Relaxed structures: amorphous Si53Al47 oxynitride with 37% N

A learned potential made each cell by melting and quenching, and DFT then relaxed it at 0 K.

A cell of the glass, with its volume free (Al19N23O38Si22), relaxed in r2SCAN+rVV10:
102
Lattice="10.366 0 0 0 10.366 0 0 0 10.366" pbc="T T T"
Si 8.859 5.941 0.102
Al 6.157 9.719 0.065
Al 6.853 4.239 0.206
O 7.696 8.97 0.172
Si 0.207 0.358 0.381
O 10.186 9.099 0.424
O 8.745 4.248 0.608
O 4.359 7.057 0.798
O 4.866 10.358 1.023
Si 9.627 2.887 1.141
Al 6.021 6.489 1.114
Si 3.793 1.165 1.307
O 0.869 3.339 1.258
Al 2.775 6.175 1.276
Si 8.769 8.678 1.296
N 9.09 6.931 1.497
N 5.945 4.752 1.649
O 0.964 0.55 1.798
O 1.218 6.08 2.119
O 6.632 7.727 2.139
N 3.891 2.71 2.203
N 9.002 2.409 2.637
Al 2.155 3.647 2.649
Si 4.788 4.152 2.638
N 8.655 9.844 2.551
Si 10.142 6.349 2.725
O 6.424 1.386 2.803
N 3.257 0.46 3.022
Si 7.984 1.026 3.032
N 3.403 5.161 2.979
Si 1.501 0.805 3.348
N 3.108 7.895 3.543
Al 4.918 1.798 3.604
N 9.809 4.976 3.691
O 10.195 7.689 3.724
Si 6.33 8.049 3.653
O 5.443 9.399 3.728
N 1.167 2.468 3.757
Si 3.831 9.383 3.81
Si 9.931 3.202 3.893
O 5.344 3.557 4.106
Al 9.253 9.262 4.248
Si 3.565 6.349 4.314
O 5.439 6.79 4.255
Al 1.44 8.133 4.294
N 0.916 9.986 4.479
O 8.228 0.908 4.626
O 7.612 8.272 4.602
O 7.502 5.642 5.08
O 1.886 6.528 5.112
Si 8.989 5.067 5.237
O 9.103 3.394 5.331
O 4.389 1.774 5.364
O 3.633 9.627 5.457
N 4.221 5.506 5.726
Al 4.735 3.602 5.846
Si 6.001 5.873 5.793
O 1.381 3.993 5.884
N 9.279 9.375 6.099
Si 3.617 0.631 6.269
Al 8.295 0.649 6.319
Si 1.214 5.544 6.304
N 9.909 5.978 6.412
Al 7.727 8.383 6.424
Al 0.466 10.353 6.385
O 6.242 7.236 6.732
N 6.102 4.448 6.861
O 6.856 9.907 6.898
N 2.115 0.955 6.988
O 6.916 1.897 7.106
Al 1.94 2.872 7.097
O 9.742 1.271 7.191
O 3.615 3.431 7.31
Al 3.772 5.253 7.579
O 4.522 0.608 7.669
N 2.013 5.761 7.753
Si 6.149 0.629 7.872
Si 7.013 3.447 7.85
Si 9.759 6.946 7.865
O 0.475 8.183 7.909
O 8.223 7.515 7.965
O 8.587 3.619 8.145
Al 9.74 2.381 8.561
O 1.05 2.995 8.635
O 4.564 6.439 8.626
Al 6.425 7.045 8.566
Al 2.829 0.474 8.83
O 3.126 9.08 8.916
O 6.28 3.289 9.287
N 10.125 6.045 9.322
O 1.118 0.071 9.399
O 6.548 0.651 9.369
Si 1.566 5.838 9.389
O 5.496 8.412 9.403
Al 1.257 8.642 9.403
Si 3.896 7.695 9.604
N 7.183 6.038 9.99
N 2.186 7.279 10.139
N 3.038 1.605 10.245
Al 2.037 3.124 10.15
N 9.584 1.68 10.313
N 2.558 4.806 10.324

A cell of the glass, with its volume free (Al19N21O37Si20), relaxed in r2SCAN+rVV10:
97
Lattice="10.426 0 0 0 10.426 0 0 0 10.426" pbc="T T T"
Al 2.602 1.723 0.057
O 4.634 7.813 0.22
O 3.64 2.958 0.641
Si 3.195 7.419 0.814
Si 5.19 2.785 0.882
O 5.797 4.329 0.958
N 8.924 4.672 1.087
O 7.931 2.199 1.204
Si 1.198 9.895 1.207
N 7.227 9.954 1.337
N 1.604 1.068 1.412
O 2.286 8.661 1.476
N 9.253 7.493 1.612
N 3.594 6.073 1.812
Al 8.079 6.016 2.028
Si 8.724 3.381 2.127
Si 5.157 5.35 2.095
Si 7.007 1 2.225
N 5.548 1.837 2.291
Al 8.503 9.111 2.322
O 1.076 6.091 2.357
N 6.386 6.511 2.4
O 10.304 9.756 2.384
Al 1.399 2.266 2.81
O 9.984 2.573 2.76
O 2.08 3.82 2.752
Si 2.456 5.342 2.86
Si 10.259 6.872 2.923
O 4.836 8.736 3.035
O 4.803 4.386 3.354
O 7.804 3.648 3.462
Si 6.087 7.808 3.477
N 8.031 0.755 3.573
O 9.052 6.002 3.635
O 2.018 9.979 3.736
Al 4.883 2.699 3.836
N 7.604 8.541 3.891
Si 0.523 9.489 3.927
O 0.319 7.896 4.076
Al 3.66 9.473 4.066
O 3.342 2.008 4.342
Al 9.525 1.721 4.357
O 2.792 5.864 4.394
O 0.896 1.99 4.595
Si 8.045 9.943 4.794
O 5.397 7.07 4.884
N 9.847 10.226 5.037
Si 7.327 3.499 5.117
N 6.045 2.447 5.231
Si 3.756 6.79 5.264
O 3.129 8.272 5.349
O 4.658 10.196 5.326
Al 8.536 6.158 5.37
Si 2.274 1.873 5.555
O 8.813 2.74 5.751
N 7.171 5.012 5.779
Al 5.835 0.875 6.045
O 10.028 5.844 6.128
O 7.308 10.337 6.164
N 2.154 0.415 6.401
Al 6.122 6.341 6.498
O 7.791 7.377 6.451
Al 0.435 0.021 6.595
O 2.255 3.142 6.571
O 4.197 6.139 6.707
Al 3.555 9.732 6.716
Al 9.414 2.818 7.536
O 4.86 0.768 7.55
Si 0.096 5.827 7.629
O 9.993 1.081 7.736
O 1.398 6.823 7.655
O 0.162 9.157 7.761
Si 1.923 3.554 8.131
N 0.273 4.178 8.138
N 3.45 8.465 8.09
Al 3.05 6.367 8.169
Al 7.948 7.386 8.188
O 6.156 7.082 8.262
O 2.951 4.696 8.587
Al 1.651 8.418 8.739
N 8.294 3.348 8.897
N 9.424 6.367 8.932
Si 9.685 10.151 8.917
Al 5 8.235 9.04
O 1.804 2.28 9.074
Si 5.023 0.774 9.159
N 8.415 8.72 9.35
O 5.954 9.764 9.294
N 8.384 0.688 9.562
Al 9.303 4.622 9.686
O 3.667 0.45 9.899
N 5.96 1.968 9.934
Si 7.666 2.177 9.86
O 2.245 7.06 9.917
N 0.471 9.367 10.111
Si 7.407 9.851 10.111
Al 9.716 7.747 10.265

A cell of the glass, with its volume free (Al19N21O37Si20), relaxed in r2SCAN+rVV10:
97
Lattice="10.4015 0 0 0 10.4015 0 0 0 10.4015" pbc="T T T"
N 7.141 0.531 0.104
O 9.133 2.659 0.29
Si 0.223 3.35 0.261
Al 10.362 9.013 0.285
N 8.942 7.797 0.672
Al 4.773 7.034 0.772
O 6.152 8.189 0.792
Si 6.474 1.888 0.859
N 3.616 10.145 0.855
Si 2.524 8.825 1.037
Al 9.644 6.112 1.227
O 8.125 4.989 1.39
O 4.996 1.736 1.538
O 3.398 7.6 1.635
O 0.905 3.268 1.702
O 1.112 9.426 1.854
O 7.463 2.203 2.073
Al 7.595 8.053 2.1
Si 4.01 0.654 2.244
O 2.513 1.397 2.582
O 0.072 6.274 2.675
Si 7.422 4.717 2.818
O 5.864 4.258 2.861
Al 1.106 0.315 3.047
Al 2.075 3.145 2.952
O 3.292 4.35 2.98
O 7.426 6.376 3.188
Si 8.251 1.949 3.411
O 8.95 8.652 3.362
O 6.352 8.59 3.548
N 9.821 1.073 3.555
N 4.519 0.117 3.759
N 8.291 3.626 3.827
Si 4.606 4.657 3.827
N 7.447 0.563 4.13
Al 9.97 6.929 4.16
Si 8.889 10.055 4.213
O 5.012 6.103 4.391
Si 6.026 10.012 4.38
Al 6.456 7.073 4.549
O 1.759 2.695 4.697
N 1.494 10.351 4.823
O 9.35 5.659 5.143
O 4.396 3.739 5.242
O 0.651 7.763 5.171
Al 3.317 10.086 5.162
Al 0.407 1.569 5.267
Si 8.821 4.203 5.331
O 3.521 8.434 5.598
O 7.631 7.694 5.709
O 9.519 9.9 5.705
Al 3.14 2.514 5.819
O 9.702 2.913 5.83
Si 0.648 9.188 5.833
N 5.979 9.726 6.145
O 7.513 4.158 6.318
N 3.775 0.96 6.401
O 3.174 6.026 6.662
Al 4.19 4.668 6.793
Si 3.918 7.435 6.775
Si 6.728 8.326 6.91
Si 5.234 0.562 7.105
O 0.523 1.448 7.113
O 6.319 1.786 7.106
N 5.556 7.049 7.051
O 2.841 3.5 7.262
Si 6.915 3.217 7.489
O 10.326 4.69 7.539
N 1.032 9.321 7.461
Al 10.108 2.996 7.648
N 5.576 4.237 7.989
O 3.523 8.179 8.212
O 8.361 2.728 8.328
Si 0.764 0.423 8.379
Al 6.041 6.038 8.536
N 7.302 8.515 8.504
O 10.16 7.046 8.625
Si 2.146 8.853 8.622
O 5.071 0.118 8.751
Si 0.396 5.576 8.794
O 2.351 0.232 8.933
Si 2.37 3.559 8.87
O 2 5.165 9.072
O 7.698 5.735 9.133
N 0.928 2.695 9.225
Al 8.535 7.352 9.232
N 9.999 0.087 9.565
N 3.7 2.887 9.723
Si 5.057 3.984 9.718
Al 3.745 0.954 9.794
Al 8.624 1.237 9.751
Al 6.384 9.476 9.777
N 4.961 5.681 10.048
N 1.604 8.347 10.108
Al 8.124 4.234 10.161
N 6.482 3.273 10.288
N 10.076 4.946 10.252
